Relaxed crystal structures

LiLuGe (P63/mmc), relaxed in r2SCAN:
{"group": "P6_3/mmc", "cell": {"a": 4.321, "c": 6.912}, "sites": [["Lu", "2a", 0, 0, 0], ["Li", "2c", "1/3", "2/3", 0.25], ["Ge", "2d", "1/3", "2/3", 0.75]]}
